Relaxed structures: Al0.125Ga0.875As/Al0.625Ga0.375As0.1875P0.8125 on GaAs(001)

Each layer is strained to the substrate's lattice, and an alloy is one quasirandom cell.

Bulk Al0.625Ga0.375As0.1875P0.8125, strained in its (001) plane (10 Al, 3 As, 6 Ga and 13 P atoms), relaxed in r2SCAN+rVV10:
32
Lattice="7.9917 0 0 0 7.9917 0 0 0 10.6692" pbc="T T T"
Al 7.951 0.004 0.635
Al 4.038 0.045 0.667
Al 4.003 3.952 0.709
Al 7.983 3.991 0.676
As 1.992 0.005 2.01
P 6.002 0.007 2.017
P 1.992 3.989 2.006
P 6.001 3.989 2.009
Al 6 2.013 3.335
Al 5.993 5.979 3.328
Ga 1.992 2.043 3.377
Al 1.999 5.948 3.37
P 4.007 2.014 4.67
P 7.98 2.012 4.667
P 4.009 5.978 4.669
P 7.979 5.977 4.666
Al 4.038 0.001 5.968
Al 7.95 0.007 5.957
Ga 4.004 3.993 6.016
Ga 7.983 3.985 6.002
As 1.991 0.008 7.316
P 6.001 0.009 7.321
P 1.989 3.99 7.325
P 6.002 3.99 7.326
Al 6.035 5.987 8.625
Ga 1.995 2.041 8.698
Ga 5.998 2.011 8.655
Ga 1.952 5.952 8.667
P 4.01 2.013 10.002
P 7.978 2.011 10.006
As 4.008 5.979 10.006
P 7.976 5.979 10.008

A superlattice of the two layers (21 Al, 28 As, 27 Ga and 20 P atoms), relaxed in r2SCAN:
96
Lattice="7.9917 0 0 0 7.9917 0 0 0 32.9623" pbc="T T T"
Ga 4.003 3.997 0.699
Ga 7.983 4 0.708
Al 0.003 7.984 0.689
Ga 3.993 7.99 0.69
As 5.996 0 2.104
As 2 3.997 2.111
As 5.991 3.994 2.127
As 1.997 7.989 2.107
Ga 2 1.996 3.526
Al 5.991 1.991 3.526
Ga 2.002 5.994 3.526
Ga 5.991 5.997 3.526
As 3.997 1.997 4.94
As 7.991 1.996 4.937
As 0.001 5.995 4.939
As 3.996 5.994 4.943
Ga 0.002 0 6.356
Ga 3.994 0 6.357
Ga 0.002 3.995 6.353
Ga 3.995 3.995 6.354
As 5.994 0 7.77
As 1.999 3.996 7.768
As 5.993 3.995 7.767
As 1.998 7.991 7.77
Ga 1.998 1.999 9.182
Ga 5.994 1.999 9.184
Ga 1.998 5.992 9.181
Ga 5.994 5.992 9.183
As 0.002 1.995 10.6
As 3.995 1.997 10.599
As 0.003 5.996 10.597
As 3.994 5.995 10.597
Ga 0.004 3.998 12.007
Ga 3.993 3.997 12.01
Ga 3.996 7.991 12.017
Al 7.99 7.989 12.014
As 1.995 0 13.43
As 5.996 0.002 13.431
As 1.998 3.997 13.432
As 5.995 3.993 13.413
Ga 1.999 1.997 14.849
Al 5.993 2.007 14.835
Ga 5.992 5.983 14.834
Ga 2.001 5.996 14.851
As 4.006 2.009 16.259
As 7.982 2.007 16.26
As 4.003 5.987 16.262
As 7.986 5.987 16.261
Al 4.041 0.003 17.656
Al 7.947 0.003 17.658
Al 0.002 3.996 17.688
Al 3.994 3.996 17.687
P 5.992 0 19.025
P 2 4.002 19.013
P 5.992 3.999 18.998
As 2 7.986 19.015
Al 5.99 2.017 20.328
Al 5.993 5.978 20.337
Ga 2.001 2.043 20.373
Al 1.999 5.95 20.387
P 4.009 2.014 21.675
P 7.978 2.014 21.655
P 4.011 5.979 21.677
P 7.977 5.978 21.673
Al 4.04 0.002 22.974
Al 7.949 0.011 22.957
Ga 4.003 3.993 23.019
Ga 7.983 3.983 23.003
As 1.99 0.008 24.318
P 6.003 0.011 24.323
P 1.988 3.988 24.329
P 6.002 3.989 24.329
Al 6.036 5.987 25.627
Ga 1.994 2.04 25.704
Ga 5.998 2.01 25.661
Ga 1.953 5.951 25.673
P 4.011 2.014 27.008
P 7.976 2.013 27.012
As 4.011 5.977 27.011
P 7.974 5.977 27.013
Al 4.039 0.045 28.34
Al 7.95 0.004 28.305
Al 4.007 3.95 28.388
Al 7.979 3.99 28.353
As 1.99 0.006 29.677
P 6.003 0.008 29.685
P 1.99 3.987 29.676
P 6.001 3.987 29.699
Ga 1.989 2.041 31.048
Al 6.004 1.999 31.019
Al 1.998 5.948 31.032
Al 5.994 5.991 31.004
P 4.002 2.004 32.337
P 4.002 5.986 32.329
P 7.987 5.985 32.333
P 7.986 2.004 32.358
